Relaxed surfaces of Sr4Ta2O9 (P-3c1)

Miller indices refer to the conventional cell with roughly a = 5.9 Å, c = 15.4 Å. A slab's termination, or an adsorbate's site, needn't be the most stable one. Unless it was free, the lattice is the bulk crystal's, which may come from another functional.

A (0001) slab (18 O, 8 Sr and 4 Ta atoms), relaxed in r2SCAN:
30
Lattice="5.9055 0 0 -2.9528 5.1143 0 0 0 29.7065" pbc="T T F"
Sr 0 3.41 7.879
O 1.68 0.008 8.725
O 5.059 1.451 8.725
O 2.119 3.655 8.725
Ta 0 0 9.661
Sr 2.953 1.705 10.012
O 4.425 0.132 11.131
O 0.855 1.216 11.131
O 3.579 3.766 11.131
Sr 0 3.41 11.835
Ta 0 0 12.682
O -0.578 1.616 13.512
O 1.842 3.806 13.512
O -1.264 4.807 13.512
Sr 2.953 1.705 14.329
Sr 0 3.41 15.378
O 4.217 0.308 16.194
O 1.111 1.309 16.194
O 3.531 3.498 16.194
Ta 0 0 17.024
Sr 2.953 1.705 17.871
O -0.626 1.348 18.576
O 2.098 3.898 18.576
O -1.472 4.982 18.576
Sr 0 3.41 19.695
Ta 0 0 20.045
O 0.833 1.459 20.982
O -2.106 3.663 20.982
O 1.272 5.107 20.982
Sr 2.953 1.705 21.827

A (10-10) slab (54 O, 24 Sr and 12 Ta atoms), relaxed in r2SCAN with the first 30 atoms held:
90
Lattice="5.9055 0 0 0 15.1715 0 0 0 29.0383" pbc="T T F"
Sr 2.953 3.021 12.814
Sr 2.953 7.153 12.814
Sr 2.953 10.606 12.814
Sr 2.953 14.739 12.814
O 0.661 6.186 12.932
O 5.244 13.772 12.932
O 1.044 1.399 13.153
O 4.861 8.985 13.153
O 5.174 3.793 13.252
O 0.732 11.379 13.252
O 4.2 1.399 14.298
O 1.705 8.985 14.298
Ta 0 2.259 14.519
O 1.464 3.793 14.519
Ta 0 5.327 14.519
Ta 0 9.844 14.519
O 4.442 11.379 14.519
Ta 0 12.913 14.519
O 4.2 6.186 14.74
O 1.705 13.772 14.74
O 5.174 3.793 15.787
O 0.732 11.379 15.787
O 1.044 6.186 15.885
O 4.861 13.772 15.885
O 0.661 1.399 16.107
O 5.244 8.985 16.107
Sr 2.953 0.432 16.224
Sr 2.953 4.565 16.224
Sr 2.953 8.018 16.224
Sr 2.953 12.151 16.224
Sr 5.898 6.975 7.73
Sr 0.007 14.56 7.73
O 2.494 3.2 8.033
O 3.411 10.786 8.033
Sr 0.031 3.217 8.149
Sr 5.874 10.803 8.149
O 4.307 1.089 8.157
O 4.281 5.306 8.194
O 1.599 8.674 8.157
O 1.624 12.892 8.194
O 1.264 0.868 9.004
O 1.258 5.509 9.003
O 4.641 8.454 9.004
O 4.648 13.095 9.003
Ta 2.953 1.723 9.308
Ta 2.952 9.309 9.308
Ta 2.946 4.698 9.386
Ta 2.959 12.284 9.386
O 4.377 3.193 9.95
O 1.528 10.779 9.95
O 1.715 3.192 10.462
O 4.191 10.778 10.462
O 3.437 0.997 11.011
O 3.415 5.492 11.046
O 2.468 8.583 11.011
O 2.49 13.078 11.046
Sr 5.865 1.342 11.068
Sr 5.847 4.888 11.121
Sr 0.04 8.928 11.068
Sr 0.058 12.474 11.121
Sr 5.847 2.698 17.917
Sr 0.058 10.283 17.917
O 3.415 2.094 17.992
Sr 5.865 6.243 17.971
O 3.437 6.589 18.027
O 2.49 9.679 17.992
Sr 0.04 13.829 17.971
O 2.468 14.174 18.027
O 1.715 4.394 18.576
O 4.191 11.98 18.576
O 4.377 4.393 19.088
O 1.528 11.979 19.088
Ta 2.946 2.888 19.652
Ta 2.953 5.863 19.731
Ta 2.959 10.473 19.652
Ta 2.952 13.448 19.731
O 1.258 2.076 20.035
O 1.264 6.717 20.035
O 4.648 9.662 20.035
O 4.641 14.303 20.035
O 4.281 2.28 20.844
O 1.624 9.865 20.844
Sr 0.031 4.369 20.889
O 4.307 6.497 20.881
Sr 5.874 11.954 20.889
O 1.599 14.083 20.881
O 2.494 4.385 21.005
O 3.411 11.971 21.005
Sr 5.898 0.611 21.308
Sr 0.007 8.197 21.308

A (10-13) slab (54 O, 24 Sr and 12 Ta atoms), relaxed in r2SCAN with the first 35 atoms held:
90
Lattice="5.9055 0 0 2.9528 21.5773 0 0 0 27.9172" pbc="T T F"
O 7.153 15.445 12.101
Sr 2.953 19.938 12.11
O 1.247 0.556 12.22
O 4.442 8.001 12.161
Sr 5.906 17.64 12.211
O 5.244 10.812 12.746
Sr 5.906 13.396 12.768
Ta 2.953 15.892 12.868
O 6.95 21.319 13.025
O 1.909 3.652 13.094
O 6.637 7.099 13.052
O 8.126 17.872 13.067
Ta 5.906 9.079 13.252
Sr 2.953 11.575 13.351
O 3.614 14.159 13.373
O 4.658 2.838 13.899
Sr 2.953 7.331 13.908
Sr 5.906 5.033 14.009
O 1.705 9.526 14.018
O 4.416 16.971 13.959
O 3.614 19.783 14.544
Sr 5.906 0.789 14.566
Ta 2.953 3.285 14.666
O 4.861 8.712 14.823
O 2.221 16.07 14.85
O 3.685 5.265 14.865
O 6.95 12.623 14.892
Ta 2.953 18.05 15.05
Sr 5.906 20.546 15.149
O 2.292 1.552 15.171
O 4.2 11.809 15.697
Sr 5.906 16.302 15.706
O 1.489 4.364 15.757
Sr 2.953 14.003 15.807
O 7.153 18.496 15.816
O 7.215 19.443 7.942
Sr 2.99 21.042 8.447
O 4.283 19.036 8.514
O 2.203 14.147 8.906
Sr 2.8 17.366 9.109
O 3.239 11.069 9.206
Ta 5.943 19.541 9.314
O 5.163 21.424 9.428
O 5.103 7.457 9.544
O 6.46 17.631 9.819
Ta 2.969 12.771 9.9
Sr 6.004 15.226 9.959
Sr 3.017 8.407 10.166
Sr 5.802 10.795 10.313
O 7.457 20.687 10.31
O 1.809 6.37 10.463
O 4.718 13.143 10.479
O 3.599 1.899 10.966
Sr 3.028 4.398 11.132
Ta 5.988 6.905 11.081
O 1.746 12.361 11.248
O 3.926 16.214 11.19
O 6.786 8.939 11.27
O 5.278 19.71 11.296
Ta 2.969 0.151 11.445
O 5.305 5.105 11.445
Sr 5.826 2.492 11.792
Sr 2.871 9.901 16.272
O 2.37 7.293 16.364
O 5.278 14.22 16.499
O 7.713 21.575 16.453
Ta 5.895 12.206 16.563
O 3.979 17.658 16.585
O 3.731 3.469 16.662
Ta 2.999 5.447 16.873
Sr 6.012 7.859 16.909
O 6.519 10.407 16.952
O 4.522 20.961 17.082
O 4.711 5.959 17.515
O 7.375 13.209 17.61
Sr 2.831 1.317 17.739
Sr 5.955 3.806 17.775
O 6.521 16.209 18.109
Ta 8.674 21.212 18.086
O 1.946 5.182 18.349
O 4.954 12.504 18.338
Sr 5.567 19.227 18.273
O 0.402 1.383 18.559
Ta 5.797 14.467 18.569
Sr 2.794 17.064 18.631
O 3.252 19.477 18.902
O 6.954 21.123 18.935
O 4.059 15.05 19.108
Sr 2.852 13.061 19.536
O 6.732 14.148 20.121

A (10-12) slab (54 O, 24 Sr and 12 Ta atoms), relaxed in r2SCAN with the first 34 atoms held:
90
Lattice="5.9055 0 0 0 18.2975 0 0 0 28.8229" pbc="T T F"
Sr 2.953 9.122 12.016
Sr 0 18.271 12.016
O 3.997 1.507 12.642
Sr 0 6.888 12.566
O 4.861 10.655 12.642
Sr 2.953 16.037 12.566
O 4.658 4.715 12.89
O 4.2 13.863 12.89
O 3.685 7.284 13.36
O 5.174 16.433 13.36
Ta 2.953 5.303 13.554
Ta 0 14.452 13.554
Sr 0 2.836 13.946
Sr 2.953 11.985 13.946
O 0.661 0.299 14.433
O 2.292 3.704 14.39
O 1.489 6.576 14.411
O 2.292 9.448 14.433
O 0.661 12.852 14.39
O 1.464 15.724 14.411
Sr 2.953 1.166 14.876
Sr 0 10.315 14.876
Ta 2.953 7.848 15.269
Ta 0 16.997 15.269
O 3.685 5.867 15.462
O 5.174 15.016 15.462
O 4.658 8.437 15.933
O 4.2 17.585 15.933
O 4.861 2.496 16.181
O 3.997 11.645 16.181
Sr 0 6.263 16.257
Sr 2.953 15.412 16.257
Sr 2.953 4.029 16.807
Sr 0 13.178 16.807
O 4.981 8.061 7.834
O 3.877 17.21 7.834
Sr 5.82 0.233 8.2
Sr 3.039 9.381 8.2
O 1.811 7.47 8.885
O 1.142 16.619 8.885
O 2.047 0.912 9.208
O 0.906 10.06 9.208
Ta 0.086 8.152 9.372
Ta 2.867 17.301 9.372
Sr 3.095 5.708 9.82
Sr 5.763 14.856 9.82
O 4.429 0.33 10.108
O 4.429 9.478 10.108
O 3.612 3.21 10.185
O 5.34 6.437 10.185
O 5.247 12.359 10.185
O 3.518 15.586 10.185
Sr 5.854 3.951 10.831
Sr 3.004 13.099 10.831
Ta 2.951 1.582 10.982
Ta 0.002 10.731 10.982
O 0.643 8.752 11.355
O 2.31 17.901 11.355
O 1.27 2.169 11.738
O 1.682 11.318 11.738
O 1.92 5.344 11.936
O 1.033 14.493 11.936
O 1.92 7.807 16.887
O 1.033 16.956 16.887
O 1.682 1.834 17.085
O 1.27 10.982 17.085
O 0.643 4.399 17.468
O 2.31 13.548 17.468
Ta 0.002 2.42 17.841
Ta 2.951 11.569 17.841
Sr 3.004 0.052 17.992
Sr 5.854 9.201 17.992
O 5.247 0.792 18.638
O 5.34 6.714 18.638
O 3.612 9.941 18.638
O 3.518 15.863 18.638
O 4.429 3.673 18.715
O 4.429 12.822 18.715
Sr 3.095 7.444 19.003
Sr 5.763 16.592 19.003
Ta 0.086 4.999 19.451
Ta 2.867 14.148 19.451
O 0.906 3.091 19.615
O 2.047 12.24 19.615
O 1.811 5.681 19.938
O 1.142 14.83 19.938
Sr 3.039 3.77 20.623
Sr 5.82 12.918 20.623
O 4.981 5.09 20.989
O 3.877 14.239 20.989

A (01-12) slab (54 O, 24 Sr and 12 Ta atoms), relaxed in r2SCAN:
90
Lattice="5.9055 0 0 0 18.2975 0 0 0 27.0539" pbc="T T F"
O 5.121 8.524 8.02
O 3.737 17.673 8.02
Sr 3.105 1.55 8.138
O 5.299 2.628 8.099
O 4.25 5.359 8.136
Sr 3.072 7.573 8.135
Sr 5.754 10.699 8.138
O 3.559 11.777 8.099
O 4.608 14.508 8.136
Sr 5.786 16.722 8.135
Ta 5.764 4.438 8.654
Ta 3.095 13.587 8.654
O 1.16 5.837 8.779
O 1.793 14.986 8.779
O 1.493 3.091 9.329
O 1.46 12.24 9.329
O 1.029 0.314 9.432
O 1.923 9.463 9.432
Ta 0.141 1.811 10.074
Sr 0.028 7.793 10.066
Ta 2.811 10.96 10.074
Sr 2.925 16.942 10.066
Sr 2.884 4.794 10.237
Sr 0.068 13.943 10.237
O 4.205 1.361 10.361
O 5.214 4.147 10.403
O 4.653 10.509 10.361
O 3.644 13.295 10.403
O 3.583 7.128 10.846
O 5.275 16.276 10.846
O 0.697 2.032 11.875
O 2.256 11.181 11.875
O 1.263 8.146 12.344
O 1.69 17.295 12.344
Sr 2.995 1.335 12.497
O 2.196 5.308 12.462
Sr 5.863 10.484 12.497
O 0.757 14.457 12.462
Ta 2.945 7.276 12.633
Ta 0.008 16.424 12.633
Sr 0.005 4.372 12.665
Sr 2.948 13.521 12.665
O 3.989 8.768 13.29
O 4.87 17.916 13.29
O 4.398 6.004 13.527
O 4.461 15.153 13.527
O 3.989 3.24 13.764
O 4.87 12.389 13.764
Ta 2.945 4.732 14.42
Sr 0.005 7.636 14.388
Ta 0.008 13.881 14.42
Sr 2.948 16.785 14.388
Sr 5.863 1.524 14.557
O 2.196 6.7 14.592
Sr 2.995 10.672 14.557
O 0.757 15.848 14.592
O 1.263 3.862 14.71
O 1.69 13.01 14.71
O 2.256 0.827 15.179
O 0.697 9.976 15.179
O 3.583 4.88 16.208
O 5.275 14.029 16.208
O 4.653 1.498 16.693
O 5.214 7.861 16.651
O 4.205 10.647 16.693
O 3.644 17.01 16.651
Sr 2.884 7.213 16.817
Sr 0.068 16.362 16.817
Ta 2.811 1.048 16.979
Sr 0.028 4.215 16.987
Ta 0.141 10.197 16.979
Sr 2.925 13.364 16.987
O 1.923 2.545 17.621
O 1.029 11.694 17.621
O 1.493 8.917 17.725
O 1.46 18.066 17.725
O 1.16 6.171 18.275
O 1.793 15.319 18.275
Ta 5.764 7.57 18.4
Ta 3.095 16.719 18.4
Sr 5.754 1.309 18.915
Sr 3.072 4.434 18.919
O 4.25 6.649 18.918
Sr 3.105 10.458 18.915
Sr 5.786 13.583 18.919
O 4.608 15.798 18.918
O 3.559 0.231 18.955
O 5.121 3.484 19.034
O 5.299 9.38 18.955
O 3.737 12.633 19.034
